Relaxed surfaces of InGaN2 (I-42d)

Miller indices refer to the conventional cell with roughly a = 4.8 Å, c = 9.5 Å. A slab's termination, or an adsorbate's site, needn't be the most stable one. Unless it was free, the lattice is the bulk crystal's, which may come from another functional.

A (001) slab (12 Ga, 12 In and 24 N atoms), relaxed in r2SCAN with the first 16 atoms held:
48
Lattice="4.7707 0 0 0 9.5414 0 0 0 27.2157" pbc="T T F"
Ga 0 0 11.852
In 2.385 2.385 11.852
Ga 0 4.771 11.852
In 2.385 7.156 11.852
N 3.578 1.02 13.023
N 1.193 3.751 13.023
N 3.578 5.79 13.023
N 1.193 8.522 13.023
Ga 2.385 0 14.193
In 0 2.385 14.193
Ga 2.385 4.771 14.193
In 0 7.156 14.193
N 1.366 1.193 15.364
N 3.405 3.578 15.364
N 1.366 5.963 15.364
N 3.405 8.349 15.364
In 0 0 6.737
In 0 4.771 7.06
Ga 2.841 2.816 7.427
Ga 1.929 6.726 7.427
N 3.66 1.323 8.291
N 1.251 3.386 8.35
N 3.52 6.156 8.35
N 1.111 8.219 8.291
In 2.385 0 9.412
Ga 0.067 2.326 9.509
Ga 4.703 7.215 9.509
In 2.385 4.771 9.597
N 1.057 1.16 10.685
N 3.787 3.55 10.678
N 0.984 5.991 10.678
N 3.714 8.382 10.685
Ga 2.385 2.385 16.507
Ga 2.385 7.157 16.507
In 0 0 16.573
In 0 4.771 16.575
N 3.518 1.413 17.717
N 1.254 3.358 17.716
N 3.517 6.184 17.716
N 1.253 8.129 17.717
Ga 4.769 2.389 18.846
Ga 0.001 7.152 18.846
In 2.385 0 18.95
In 2.385 4.771 18.95
N 0.427 0.497 19.799
N 4.342 4.273 19.799
N 0.429 5.269 19.799
N 4.344 9.044 19.799
